Relaxed structures from a DFT study of an adlayer of atomic H on Co/Si-terminated CoSi(100)

They can include metastable forms and reference structures, such as a clean host or a free molecule. Learned potentials proposed many of the starting structures, and made any amorphous part.

A slab (Co48HSi48), relaxed in rev-vdW-DF2 with the first 48 atoms held:
97
Lattice="12.4992 0 0 -3.1248 9.3744 0 0 0 22.5" pbc="T T F"
Co 0 2.219 6
Co 6.25 2.219 6
Co 3.125 5.344 6
Co 9.374 5.344 6
Co 0 8.469 6
Co 6.25 8.469 6
Si 0.983 0 6.055
Si 7.232 0 6.055
Si 4.107 3.125 6.055
Si 10.357 3.125 6.055
Si 0.983 6.25 6.055
Si 7.232 6.25 6.055
Si 4.687 0.58 6.874
Si 10.937 0.58 6.874
Co 2.468 1.562 6.929
Co 8.718 1.562 6.929
Si 1.562 3.704 6.874
Si 7.812 3.704 6.874
Co -0.657 4.687 6.929
Co 5.593 4.687 6.929
Si -1.562 6.829 6.874
Si 4.687 6.829 6.874
Co 2.468 7.812 6.929
Co 8.718 7.812 6.929
Co 4.687 2.468 8.21
Co 10.937 2.468 8.21
Co 1.562 5.593 8.21
Co 7.812 5.593 8.21
Co -1.562 8.718 8.21
Co 4.687 8.718 8.21
Si 0.58 1.562 8.264
Si 6.829 1.562 8.264
Si 3.704 4.687 8.264
Si 9.954 4.687 8.264
Si 0.58 7.812 8.264
Si 6.829 7.812 8.264
Co 5.344 0 9.139
Co 11.594 0 9.139
Si 3.125 0.983 9.084
Si 9.374 0.983 9.084
Co 2.219 3.125 9.139
Co 8.469 3.125 9.139
Si 0 4.107 9.084
Si 6.25 4.107 9.084
Co -0.906 6.25 9.139
Co 5.344 6.25 9.139
Si 3.125 7.232 9.084
Si 9.374 7.232 9.084
Co 0.014 2.218 10.429
Co 6.263 2.215 10.423
Co 3.139 5.341 10.43
Co 9.384 5.34 10.426
Co 0.005 8.466 10.421
Co 6.263 8.466 10.423
Si 0.981 0.002 10.494
Si 7.233 0 10.489
Si 4.109 3.119 10.491
Si 10.359 3.124 10.494
Si 0.987 6.248 10.493
Si 7.232 6.248 10.494
Si 4.694 0.565 11.305
Si 10.942 0.571 11.304
Co 2.487 1.537 11.318
Co 8.735 1.538 11.31
Si 1.573 3.699 11.309
Si 7.817 3.694 11.304
Co -0.636 4.662 11.311
Co 5.61 4.658 11.311
Si -1.56 6.82 11.299
Si 4.696 6.817 11.301
Co 2.483 7.796 11.327
Co 8.733 7.786 11.312
Co 4.729 2.471 12.606
Co 10.985 2.492 12.611
Co 1.616 5.631 12.621
Co 7.854 5.613 12.613
Co -1.52 8.743 12.611
Co 4.731 8.736 12.596
Si 0.609 1.546 12.842
Si 6.85 1.534 12.829
Si 3.737 4.663 12.833
Si 9.981 4.67 12.841
Si 0.591 7.804 12.798
Si 6.852 7.794 12.839
Co 2.216 3.074 13.418
Co 8.454 3.07 13.41
Co -0.913 6.199 13.399
Co 5.324 6.202 13.414
Co 8.46 9.322 13.407
Si 3.217 0.947 13.498
Si 9.471 0.944 13.469
Si 0.102 4.082 13.473
Si 6.338 4.069 13.47
Si 3.22 7.209 13.508
Si 9.472 7.194 13.469
Co 2.197 9.319 13.487
H 2.446 8.22 14.671

A slab (Co48HSi48), relaxed in rev-vdW-DF2 with the first 48 atoms held:
97
Lattice="12.4992 0 0 -3.1248 9.3744 0 0 0 22.5" pbc="T T F"
Co 0 2.219 6
Co 6.25 2.219 6
Co 3.125 5.344 6
Co 9.374 5.344 6
Co 0 8.469 6
Co 6.25 8.469 6
Si 0.983 0 6.055
Si 7.232 0 6.055
Si 4.107 3.125 6.055
Si 10.357 3.125 6.055
Si 0.983 6.25 6.055
Si 7.232 6.25 6.055
Si 4.687 0.58 6.874
Si 10.937 0.58 6.874
Co 2.468 1.562 6.929
Co 8.718 1.562 6.929
Si 1.562 3.704 6.874
Si 7.812 3.704 6.874
Co -0.657 4.687 6.929
Co 5.593 4.687 6.929
Si -1.562 6.829 6.874
Si 4.687 6.829 6.874
Co 2.468 7.812 6.929
Co 8.718 7.812 6.929
Co 4.687 2.468 8.21
Co 10.937 2.468 8.21
Co 1.562 5.593 8.21
Co 7.812 5.593 8.21
Co -1.562 8.718 8.21
Co 4.687 8.718 8.21
Si 0.58 1.562 8.264
Si 6.829 1.562 8.264
Si 3.704 4.687 8.264
Si 9.954 4.687 8.264
Si 0.58 7.812 8.264
Si 6.829 7.812 8.264
Co 5.344 0 9.139
Co 11.594 0 9.139
Si 3.125 0.983 9.084
Si 9.374 0.983 9.084
Co 2.219 3.125 9.139
Co 8.469 3.125 9.139
Si 0 4.107 9.084
Si 6.25 4.107 9.084
Co -0.906 6.25 9.139
Co 5.344 6.25 9.139
Si 3.125 7.232 9.084
Si 9.374 7.232 9.084
Co 0.013 2.218 10.427
Co 6.263 2.217 10.423
Co 3.137 5.341 10.417
Co 9.384 5.341 10.429
Co 0.012 8.464 10.428
Co 6.265 8.468 10.424
Si 0.982 -0.001 10.492
Si 4.11 3.121 10.491
Si 10.358 3.127 10.495
Si 0.986 6.244 10.501
Si 7.231 6.25 10.492
Si 4.111 9.373 10.482
Si 4.699 0.562 11.305
Si 10.942 0.573 11.305
Co 2.487 1.535 11.311
Co 8.732 1.544 11.306
Si 1.572 3.701 11.304
Si 7.809 3.697 11.31
Co -0.63 4.662 11.314
Co 5.606 4.669 11.312
Si -1.558 6.819 11.304
Si 4.695 6.816 11.31
Co 2.484 7.783 11.31
Co 8.731 7.786 11.313
Co 4.74 2.471 12.607
Co 10.983 2.495 12.613
Co 1.646 5.628 12.638
Co 7.84 5.619 12.615
Co -1.52 8.739 12.609
Co 4.729 8.743 12.586
Si 0.607 1.545 12.839
Si 6.862 1.541 12.844
Si 3.754 4.639 12.825
Si 9.975 4.673 12.831
Si 0.602 7.796 12.838
Si 6.849 7.79 12.844
Co 2.218 3.068 13.401
Co 8.454 3.077 13.411
Co -0.915 6.196 13.408
Co 2.228 9.303 13.424
Co 8.456 9.325 13.409
Si 3.224 0.937 13.472
Si 9.465 0.948 13.47
Si 0.109 4.076 13.474
Si 6.333 4.074 13.509
Co 5.328 6.172 13.468
Si 3.249 7.199 13.49
Si 9.465 7.197 13.473
H 4.488 6.506 14.735

A slab (Co48HSi48), relaxed in rev-vdW-DF2 with the first 48 atoms held:
97
Lattice="12.4992 0 0 -3.1248 9.3744 0 0 0 22.5" pbc="T T F"
Co 0 2.219 6
Co 6.25 2.219 6
Co 3.125 5.344 6
Co 9.374 5.344 6
Co 0 8.469 6
Co 6.25 8.469 6
Si 0.983 0 6.055
Si 7.232 0 6.055
Si 4.107 3.125 6.055
Si 10.357 3.125 6.055
Si 0.983 6.25 6.055
Si 7.232 6.25 6.055
Si 4.687 0.58 6.874
Si 10.937 0.58 6.874
Co 2.468 1.562 6.929
Co 8.718 1.562 6.929
Si 1.562 3.704 6.874
Si 7.812 3.704 6.874
Co -0.657 4.687 6.929
Co 5.593 4.687 6.929
Si -1.562 6.829 6.874
Si 4.687 6.829 6.874
Co 2.468 7.812 6.929
Co 8.718 7.812 6.929
Co 4.687 2.468 8.21
Co 10.937 2.468 8.21
Co 1.562 5.593 8.21
Co 7.812 5.593 8.21
Co -1.562 8.718 8.21
Co 4.687 8.718 8.21
Si 0.58 1.562 8.264
Si 6.829 1.562 8.264
Si 3.704 4.687 8.264
Si 9.954 4.687 8.264
Si 0.58 7.812 8.264
Si 6.829 7.812 8.264
Co 5.344 0 9.139
Co 11.594 0 9.139
Si 3.125 0.983 9.084
Si 9.374 0.983 9.084
Co 2.219 3.125 9.139
Co 8.469 3.125 9.139
Si 0 4.107 9.084
Si 6.25 4.107 9.084
Co -0.906 6.25 9.139
Co 5.344 6.25 9.139
Si 3.125 7.232 9.084
Si 9.374 7.232 9.084
Co 0.013 2.214 10.429
Co 6.266 2.221 10.422
Co 3.135 5.348 10.427
Co 9.387 5.342 10.428
Co 0.011 8.466 10.419
Co 6.261 8.466 10.427
Si 7.231 0.002 10.494
Si 4.11 3.125 10.483
Si 10.357 3.123 10.493
Si 0.984 6.25 10.496
Si 7.233 6.25 10.495
Si -2.139 9.368 10.499
Si 4.703 0.573 11.3
Si 10.942 0.568 11.306
Co 2.486 1.532 11.312
Co 8.731 1.536 11.312
Si 1.572 3.688 11.307
Si 7.818 3.693 11.307
Co -0.639 4.658 11.312
Co 5.607 4.664 11.307
Si -1.551 6.823 11.305
Si 4.687 6.817 11.312
Co 2.48 7.799 11.323
Co 8.741 7.786 11.314
Co 4.731 2.493 12.588
Co 10.981 2.486 12.609
Co 1.613 5.599 12.612
Co 7.858 5.616 12.613
Co -1.492 8.744 12.629
Co 4.73 8.734 12.604
Si 0.606 1.541 12.839
Si 3.736 4.668 12.845
Si 9.981 4.666 12.841
Si 6.855 7.793 12.836
Si 6.848 1.527 12.874
Si 0.627 7.776 12.86
Co 2.228 3.052 13.421
Co 8.454 3.071 13.412
Co -0.907 6.191 13.403
Co 5.332 6.196 13.415
Co 8.46 9.319 13.413
Si 3.262 0.939 13.468
Si 9.464 0.944 13.472
Si 0.101 4.061 13.471
Si 6.342 4.064 13.468
Si 3.215 7.209 13.518
Si 9.48 7.196 13.473
Co 2.226 9.275 13.47
H 5.23 0.178 14.941

A slab (Co48H3Si48), relaxed in rev-vdW-DF2 with the first 48 atoms held:
99
Lattice="12.4992 0 0 -3.1248 9.3744 0 0 0 22.5" pbc="T T F"
Co 0 2.219 6
Co 6.25 2.219 6
Co 3.125 5.344 6
Co 9.374 5.344 6
Co 0 8.469 6
Co 6.25 8.469 6
Si 0.983 0 6.055
Si 7.232 0 6.055
Si 4.107 3.125 6.055
Si 10.357 3.125 6.055
Si 0.983 6.25 6.055
Si 7.232 6.25 6.055
Si 4.687 0.58 6.874
Si 10.937 0.58 6.874
Co 2.468 1.562 6.929
Co 8.718 1.562 6.929
Si 1.562 3.704 6.874
Si 7.812 3.704 6.874
Co -0.657 4.687 6.929
Co 5.593 4.687 6.929
Si -1.562 6.829 6.874
Si 4.687 6.829 6.874
Co 2.468 7.812 6.929
Co 8.718 7.812 6.929
Co 4.687 2.468 8.21
Co 10.937 2.468 8.21
Co 1.562 5.593 8.21
Co 7.812 5.593 8.21
Co -1.562 8.718 8.21
Co 4.687 8.718 8.21
Si 0.58 1.562 8.264
Si 6.829 1.562 8.264
Si 3.704 4.687 8.264
Si 9.954 4.687 8.264
Si 0.58 7.812 8.264
Si 6.829 7.812 8.264
Co 5.344 0 9.139
Co 11.594 0 9.139
Si 3.125 0.983 9.084
Si 9.374 0.983 9.084
Co 2.219 3.125 9.139
Co 8.469 3.125 9.139
Si 0 4.107 9.084
Si 6.25 4.107 9.084
Co -0.906 6.25 9.139
Co 5.344 6.25 9.139
Si 3.125 7.232 9.084
Si 9.374 7.232 9.084
Co 0.009 2.217 10.421
Co 6.267 2.217 10.422
Co 3.139 5.345 10.424
Co 9.39 5.346 10.426
Co 0.012 8.463 10.424
Co 6.258 8.465 10.422
Si 4.108 3.128 10.477
Si 10.358 3.129 10.482
Si 0.987 6.245 10.492
Si 7.235 6.251 10.494
Si -2.137 9.369 10.498
Si 4.108 9.371 10.501
Si 4.694 0.567 11.3
Si 10.937 0.568 11.305
Co 2.478 1.536 11.33
Co 8.728 1.533 11.312
Si 1.575 3.682 11.312
Si 7.821 3.689 11.307
Co -0.638 4.665 11.313
Co 5.607 4.668 11.303
Si -1.56 6.827 11.316
Si 4.687 6.827 11.313
Co 2.49 7.797 11.323
Co 8.742 7.798 11.315
Co 4.723 2.489 12.563
Co 10.97 2.496 12.584
Co 1.606 5.587 12.606
Co 7.862 5.603 12.609
Co -1.497 8.763 12.648
Co 4.744 8.754 12.645
Si 6.836 1.545 12.849
Si 0.575 1.552 12.801
Si 3.726 4.66 12.841
Si 9.983 4.669 12.847
Si 0.619 7.76 12.814
Si 6.871 7.769 12.825
Co 8.467 3.056 13.426
Co -0.914 6.195 13.418
Co 5.328 6.194 13.408
Si 3.241 0.947 13.521
Si 9.486 0.95 13.485
Co 2.211 3.048 13.493
Si 0.091 4.06 13.49
Si 6.34 4.058 13.462
Si 3.21 7.201 13.511
Si 9.467 7.21 13.507
Co 2.183 9.308 13.466
Co 8.447 9.302 13.461
H 10.715 0.245 14.723
H 4.496 0.344 14.74
H 2.531 1.934 14.691

A slab (Co48H3Si48), relaxed in rev-vdW-DF2 with the first 48 atoms held:
99
Lattice="12.4992 0 0 -3.1248 9.3744 0 0 0 22.5" pbc="T T F"
Co 0 2.219 6
Co 6.25 2.219 6
Co 3.125 5.344 6
Co 9.374 5.344 6
Co 0 8.469 6
Co 6.25 8.469 6
Si 0.983 0 6.055
Si 7.232 0 6.055
Si 4.107 3.125 6.055
Si 10.357 3.125 6.055
Si 0.983 6.25 6.055
Si 7.232 6.25 6.055
Si 4.687 0.58 6.874
Si 10.937 0.58 6.874
Co 2.468 1.562 6.929
Co 8.718 1.562 6.929
Si 1.562 3.704 6.874
Si 7.812 3.704 6.874
Co -0.657 4.687 6.929
Co 5.593 4.687 6.929
Si -1.562 6.829 6.874
Si 4.687 6.829 6.874
Co 2.468 7.812 6.929
Co 8.718 7.812 6.929
Co 4.687 2.468 8.21
Co 10.937 2.468 8.21
Co 1.562 5.593 8.21
Co 7.812 5.593 8.21
Co -1.562 8.718 8.21
Co 4.687 8.718 8.21
Si 0.58 1.562 8.264
Si 6.829 1.562 8.264
Si 3.704 4.687 8.264
Si 9.954 4.687 8.264
Si 0.58 7.812 8.264
Si 6.829 7.812 8.264
Co 5.344 0 9.139
Co 11.594 0 9.139
Si 3.125 0.983 9.084
Si 9.374 0.983 9.084
Co 2.219 3.125 9.139
Co 8.469 3.125 9.139
Si 0 4.107 9.084
Si 6.25 4.107 9.084
Co -0.906 6.25 9.139
Co 5.344 6.25 9.139
Si 3.125 7.232 9.084
Si 9.374 7.232 9.084
Co 0.016 2.221 10.425
Co 6.264 2.218 10.426
Co 3.135 5.34 10.433
Co 9.388 5.34 10.42
Co 0.013 8.47 10.414
Co 6.257 8.464 10.419
Si 0.984 0.007 10.476
Si 7.23 0.004 10.49
Si 4.11 3.124 10.494
Si 10.362 3.118 10.492
Si 0.985 6.25 10.492
Si 7.238 6.242 10.501
Si 4.692 0.567 11.306
Si 10.95 0.556 11.312
Co 2.483 1.547 11.309
Co 8.74 1.534 11.318
Si 1.561 3.701 11.317
Si 7.824 3.7 11.309
Co -0.643 4.673 11.319
Co 5.622 4.658 11.314
Si -1.558 6.819 11.297
Si 4.69 6.815 11.297
Co 2.477 7.795 11.33
Co 8.73 7.788 11.328
Co 4.729 2.475 12.61
Co 10.983 2.461 12.607
Co 1.592 5.631 12.625
Co 7.894 5.635 12.644
Co -1.526 8.746 12.563
Co 4.722 8.738 12.595
Si 0.602 1.536 12.842
Si 6.849 1.538 12.834
Si 10.003 4.635 12.831
Si 3.726 4.668 12.83
Si 0.576 7.803 12.803
Si 6.829 7.805 12.8
Co 2.199 3.075 13.424
Co 8.463 3.062 13.413
Co 5.322 6.201 13.404
Si 3.205 0.947 13.485
Si 9.472 0.93 13.491
Si 0.077 4.085 13.509
Si 6.354 4.083 13.47
Co -0.937 6.194 13.463
Si 3.213 7.205 13.507
Si 9.494 7.198 13.52
Co 2.186 9.325 13.487
Co 8.464 9.296 13.495
H -1.752 6.585 14.737
H 2.422 8.21 14.658
H 8.786 8.183 14.696

A slab (Co48H3Si48), relaxed in rev-vdW-DF2 with the first 48 atoms held:
99
Lattice="12.4992 0 0 -3.1248 9.3744 0 0 0 22.5" pbc="T T F"
Co 0 2.219 6
Co 6.25 2.219 6
Co 3.125 5.344 6
Co 9.374 5.344 6
Co 0 8.469 6
Co 6.25 8.469 6
Si 0.983 0 6.055
Si 7.232 0 6.055
Si 4.107 3.125 6.055
Si 10.357 3.125 6.055
Si 0.983 6.25 6.055
Si 7.232 6.25 6.055
Si 4.687 0.58 6.874
Si 10.937 0.58 6.874
Co 2.468 1.562 6.929
Co 8.718 1.562 6.929
Si 1.562 3.704 6.874
Si 7.812 3.704 6.874
Co -0.657 4.687 6.929
Co 5.593 4.687 6.929
Si -1.562 6.829 6.874
Si 4.687 6.829 6.874
Co 2.468 7.812 6.929
Co 8.718 7.812 6.929
Co 4.687 2.468 8.21
Co 10.937 2.468 8.21
Co 1.562 5.593 8.21
Co 7.812 5.593 8.21
Co -1.562 8.718 8.21
Co 4.687 8.718 8.21
Si 0.58 1.562 8.264
Si 6.829 1.562 8.264
Si 3.704 4.687 8.264
Si 9.954 4.687 8.264
Si 0.58 7.812 8.264
Si 6.829 7.812 8.264
Co 5.344 0 9.139
Co 11.594 0 9.139
Si 3.125 0.983 9.084
Si 9.374 0.983 9.084
Co 2.219 3.125 9.139
Co 8.469 3.125 9.139
Si 0 4.107 9.084
Si 6.25 4.107 9.084
Co -0.906 6.25 9.139
Co 5.344 6.25 9.139
Si 3.125 7.232 9.084
Si 9.374 7.232 9.084
Co 0.017 2.222 10.428
Co 6.263 2.215 10.425
Co 3.14 5.343 10.421
Co 9.383 5.341 10.427
Co 0.003 8.464 10.427
Co 6.268 8.469 10.411
Si 0.978 0.005 10.494
Si 7.238 -0.001 10.485
Si 4.11 3.118 10.49
Si 10.362 3.13 10.485
Si 0.99 6.248 10.501
Si 7.232 6.248 10.491
Si 4.698 0.554 11.311
Si 10.943 0.571 11.308
Co 2.486 1.534 11.32
Co 8.731 1.543 11.303
Si 1.573 3.703 11.31
Si 7.811 3.688 11.313
Co -0.631 4.669 11.309
Co 5.604 4.67 11.319
Si -1.571 6.82 11.308
Si 4.7 6.824 11.302
Co 2.493 7.79 11.332
Co 8.724 7.794 11.314
Co 4.727 2.458 12.603
Co 10.979 2.5 12.589
Co 1.647 5.643 12.643
Co 7.84 5.596 12.613
Co -1.544 8.745 12.615
Co 4.763 8.754 12.59
Si 6.844 1.535 12.838
Si 3.752 4.637 12.825
Si 9.976 4.671 12.839
Si 0.578 7.81 12.795
Si 6.866 7.762 12.835
Si 0.601 1.546 12.853
Co 2.215 3.072 13.413
Co 8.461 3.053 13.433
Co -0.924 6.202 13.406
Si 3.213 0.936 13.496
Si 9.492 0.946 13.474
Si 0.106 4.088 13.472
Si 6.322 4.065 13.508
Co 5.317 6.188 13.464
Si 3.253 7.202 13.522
Si 9.449 7.197 13.505
Co 2.212 9.294 13.5
Co 8.446 9.302 13.462
H 10.737 0.259 14.732
H 4.497 6.575 14.74
H 2.543 8.188 14.698

A slab (Co48H3Si48), relaxed in rev-vdW-DF2 with the first 48 atoms held:
99
Lattice="12.4992 0 0 -3.1248 9.3744 0 0 0 22.5" pbc="T T F"
Co 0 2.219 6
Co 6.25 2.219 6
Co 3.125 5.344 6
Co 9.374 5.344 6
Co 0 8.469 6
Co 6.25 8.469 6
Si 0.983 0 6.055
Si 7.232 0 6.055
Si 4.107 3.125 6.055
Si 10.357 3.125 6.055
Si 0.983 6.25 6.055
Si 7.232 6.25 6.055
Si 4.687 0.58 6.874
Si 10.937 0.58 6.874
Co 2.468 1.562 6.929
Co 8.718 1.562 6.929
Si 1.562 3.704 6.874
Si 7.812 3.704 6.874
Co -0.657 4.687 6.929
Co 5.593 4.687 6.929
Si -1.562 6.829 6.874
Si 4.687 6.829 6.874
Co 2.468 7.812 6.929
Co 8.718 7.812 6.929
Co 4.687 2.468 8.21
Co 10.937 2.468 8.21
Co 1.562 5.593 8.21
Co 7.812 5.593 8.21
Co -1.562 8.718 8.21
Co 4.687 8.718 8.21
Si 0.58 1.562 8.264
Si 6.829 1.562 8.264
Si 3.704 4.687 8.264
Si 9.954 4.687 8.264
Si 0.58 7.812 8.264
Si 6.829 7.812 8.264
Co 5.344 0 9.139
Co 11.594 0 9.139
Si 3.125 0.983 9.084
Si 9.374 0.983 9.084
Co 2.219 3.125 9.139
Co 8.469 3.125 9.139
Si 0 4.107 9.084
Si 6.25 4.107 9.084
Co -0.906 6.25 9.139
Co 5.344 6.25 9.139
Si 3.125 7.232 9.084
Si 9.374 7.232 9.084
Co 0.016 2.218 10.419
Co 6.258 2.22 10.423
Co 3.133 5.341 10.432
Co 9.39 5.337 10.417
Co 0.016 8.468 10.42
Co 6.258 8.463 10.425
Si 0.984 0.001 10.477
Si 7.235 0.001 10.493
Si 4.107 3.132 10.496
Si 10.36 3.116 10.487
Si 7.241 6.238 10.496
Si 0.981 6.251 10.495
Si 4.687 0.573 11.301
Si 10.953 0.552 11.308
Co 2.48 1.545 11.303
Co 8.737 1.542 11.334
Si 1.557 3.697 11.313
Si 7.825 3.695 11.317
Co -0.646 4.67 11.318
Co 5.623 4.663 11.321
Si -1.556 6.815 11.302
Si 4.689 6.822 11.306
Co 2.484 7.787 11.313
Co 8.733 7.783 11.327
Co 4.73 2.5 12.613
Co 10.978 2.452 12.592
Co 1.585 5.62 12.62
Co 7.889 5.627 12.635
Co -1.525 8.738 12.565
Co 4.736 8.758 12.619
Si 0.598 1.533 12.835
Si 6.839 1.557 12.798
Si 9.987 4.62 12.804
Si 3.723 4.677 12.839
Si 6.838 7.8 12.789
Si 0.592 7.792 12.85
Co 2.193 3.073 13.413
Co 5.337 6.199 13.411
Co 2.203 9.328 13.4
Si 3.214 0.942 13.459
Si 9.476 0.945 13.544
Co 8.459 3.054 13.493
Si 0.073 4.071 13.506
Si 6.361 4.084 13.497
Co -0.947 6.18 13.466
Si 3.22 7.207 13.47
Si 9.488 7.198 13.526
Co 8.466 9.294 13.495
H 8.675 1.951 14.688
H -1.772 6.587 14.738
H 8.78 8.194 14.706

A slab (Co48H6Si48), relaxed in rev-vdW-DF2 with the first 48 atoms held:
102
Lattice="12.4992 0 0 -3.1248 9.3744 0 0 0 22.5" pbc="T T F"
Co 0 2.219 6
Co 6.25 2.219 6
Co 3.125 5.344 6
Co 9.374 5.344 6
Co 0 8.469 6
Co 6.25 8.469 6
Si 0.983 0 6.055
Si 7.232 0 6.055
Si 4.107 3.125 6.055
Si 10.357 3.125 6.055
Si 0.983 6.25 6.055
Si 7.232 6.25 6.055
Si 4.687 0.58 6.874
Si 10.937 0.58 6.874
Co 2.468 1.562 6.929
Co 8.718 1.562 6.929
Si 1.562 3.704 6.874
Si 7.812 3.704 6.874
Co -0.657 4.687 6.929
Co 5.593 4.687 6.929
Si -1.562 6.829 6.874
Si 4.687 6.829 6.874
Co 2.468 7.812 6.929
Co 8.718 7.812 6.929
Co 4.687 2.468 8.21
Co 10.937 2.468 8.21
Co 1.562 5.593 8.21
Co 7.812 5.593 8.21
Co -1.562 8.718 8.21
Co 4.687 8.718 8.21
Si 0.58 1.562 8.264
Si 6.829 1.562 8.264
Si 3.704 4.687 8.264
Si 9.954 4.687 8.264
Si 0.58 7.812 8.264
Si 6.829 7.812 8.264
Co 5.344 0 9.139
Co 11.594 0 9.139
Si 3.125 0.983 9.084
Si 9.374 0.983 9.084
Co 2.219 3.125 9.139
Co 8.469 3.125 9.139
Si 0 4.107 9.084
Si 6.25 4.107 9.084
Co -0.906 6.25 9.139
Co 5.344 6.25 9.139
Si 3.125 7.232 9.084
Si 9.374 7.232 9.084
Co 0.01 2.213 10.413
Co 6.263 2.22 10.419
Co 3.133 5.344 10.42
Co 9.39 5.356 10.433
Co 0.017 8.464 10.417
Co 6.254 8.457 10.423
Si 4.112 3.131 10.477
Si 10.354 3.13 10.483
Si 0.985 6.245 10.493
Si 7.237 6.248 10.498
Si -2.136 9.372 10.496
Si 4.108 9.365 10.49
Si 4.692 0.57 11.302
Si 10.937 0.571 11.284
Co 2.484 1.536 11.325
Co 8.725 1.534 11.326
Si 1.568 3.677 11.307
Si 7.823 3.688 11.315
Co -0.638 4.655 11.317
Co 5.61 4.676 11.328
Si -1.546 6.822 11.307
Si 4.682 6.815 11.321
Co 2.481 7.796 11.328
Co 8.73 7.82 11.367
Co 4.725 2.511 12.573
Co 10.965 2.457 12.572
Co 1.597 5.586 12.608
Co 7.85 5.605 12.615
Co 4.707 8.737 12.626
Co -1.485 8.751 12.625
Si 0.576 1.543 12.811
Si 6.82 1.549 12.791
Si 9.973 4.641 12.839
Si 3.704 4.671 12.802
Si 0.623 7.759 12.842
Si 6.818 7.77 12.789
Co -0.925 6.185 13.415
Si 3.247 0.947 13.512
Si 9.439 0.936 13.502
Co 2.209 3.035 13.482
Co 8.447 3.048 13.489
Si 0.09 4.042 13.481
Si 6.344 4.076 13.533
Co 5.312 6.181 13.505
Si 3.198 7.2 13.538
Si 9.477 7.19 13.489
Co 2.188 9.315 13.473
Co 8.425 9.324 13.532
H 4.497 0.337 14.743
H 2.505 1.924 14.681
H 8.767 1.924 14.693
H 5.506 5.066 14.68
H 8.699 8.29 14.673
H 11.41 0.657 14.827

A slab (Co48H6Si48), relaxed in rev-vdW-DF2 with the first 48 atoms held:
102
Lattice="12.4992 0 0 -3.1248 9.3744 0 0 0 22.5" pbc="T T F"
Co 0 2.219 6
Co 6.25 2.219 6
Co 3.125 5.344 6
Co 9.374 5.344 6
Co 0 8.469 6
Co 6.25 8.469 6
Si 0.983 0 6.055
Si 7.232 0 6.055
Si 4.107 3.125 6.055
Si 10.357 3.125 6.055
Si 0.983 6.25 6.055
Si 7.232 6.25 6.055
Si 4.687 0.58 6.874
Si 10.937 0.58 6.874
Co 2.468 1.562 6.929
Co 8.718 1.562 6.929
Si 1.562 3.704 6.874
Si 7.812 3.704 6.874
Co -0.657 4.687 6.929
Co 5.593 4.687 6.929
Si -1.562 6.829 6.874
Si 4.687 6.829 6.874
Co 2.468 7.812 6.929
Co 8.718 7.812 6.929
Co 4.687 2.468 8.21
Co 10.937 2.468 8.21
Co 1.562 5.593 8.21
Co 7.812 5.593 8.21
Co -1.562 8.718 8.21
Co 4.687 8.718 8.21
Si 0.58 1.562 8.264
Si 6.829 1.562 8.264
Si 3.704 4.687 8.264
Si 9.954 4.687 8.264
Si 0.58 7.812 8.264
Si 6.829 7.812 8.264
Co 5.344 0 9.139
Co 11.594 0 9.139
Si 3.125 0.983 9.084
Si 9.374 0.983 9.084
Co 2.219 3.125 9.139
Co 8.469 3.125 9.139
Si 0 4.107 9.084
Si 6.25 4.107 9.084
Co -0.906 6.25 9.139
Co 5.344 6.25 9.139
Si 3.125 7.232 9.084
Si 9.374 7.232 9.084
Co 0.014 2.213 10.418
Co 6.263 2.222 10.422
Co 9.38 5.337 10.429
Co 3.143 5.356 10.414
Co 0.004 8.466 10.419
Co 6.262 8.469 10.416
Si 7.231 0.013 10.481
Si 4.109 3.125 10.492
Si 10.365 3.116 10.496
Si 0.987 6.247 10.492
Si 7.234 6.25 10.494
Si -2.144 9.367 10.495
Si 4.69 0.56 11.305
Si 10.944 0.565 11.316
Co 2.477 1.545 11.327
Co 8.738 1.542 11.31
Si 1.581 3.696 11.3
Si 7.804 3.693 11.317
Co -0.627 4.656 11.334
Co 5.602 4.67 11.323
Si -1.555 6.8 11.31
Si 4.696 6.817 11.295
Co 8.731 7.789 11.341
Co 2.463 7.811 11.357
Co 4.726 2.436 12.594
Co 10.993 2.483 12.621
Co 1.635 5.614 12.601
Co 7.837 5.629 12.625
Co -1.532 8.708 12.61
Co 4.723 8.74 12.566
Si 0.599 1.516 12.833
Si 9.958 4.669 12.788
Si 0.567 7.775 12.81
Si 6.823 7.8 12.813
Si 6.859 1.53 12.88
Si 3.74 4.598 12.868
Co 8.448 3.073 13.421
Si 3.194 0.932 13.514
Si 9.463 0.956 13.492
Co 2.222 3.011 13.478
Si 0.134 4.06 13.511
Si 6.328 4.073 13.51
Co -0.92 6.16 13.487
Co 5.302 6.178 13.456
Si 3.238 7.157 13.478
Si 9.466 7.188 13.543
Co 2.215 9.286 13.541
Co 8.442 9.307 13.504
H -0.603 5.043 14.685
H 4.516 6.57 14.739
H 2.547 8.237 14.678
H 8.643 8.192 14.679
H 5.212 0.626 14.833
H 2.261 3.339 14.94
